Relaxed crystal structures

Mg7SiN6 (Ibam), relaxed in r2SCAN:
{"group": "Ibam", "cell": {"a": 5.448, "b": 10.198, "c": 11.398}, "sites": [["Mg", "4a", 0, 0, 0.25], ["Mg", "8j", 0.2174, 0.0427, 0], ["Mg", "16k", 0.1057, 0.2712, 0.1202], ["Si", "4b", 0.5, 0, 0.25], ["N", "8j", 0.1291, 0.8449, 0], ["N", "16k", 0.1938, 0.3945, 0.3279]]}

MgSiAsP (I212121), relaxed in r2SCAN:
{"group": "I2_12_12_1", "cell": {"a": 5.78, "b": 5.853, "c": 10.44}, "sites": [["Mg", "4c", 0, 0.25, 0.1172], ["Si", "4c", 0, 0.25, 0.621], ["As", "4a", 0.2838, 0, 0.25], ["P", "4b", 0.25, 0.5452, 0]]}

MgSiAsP (Cc), relaxed in r2SCAN:
{"group": "Cc", "cell": {"a": 8.232, "b": 8.232, "c": 6.596, "beta": 127.81}, "sites": [["Mg", "4a", 0, 0.8683, 0], ["Si", "4a", 0.4882, 0.8802, 0.0003], ["As", "4a", 0.8482, 0.857, 0.2505], ["P", "4a", 0.8874, 0.3968, 0.2498]]}
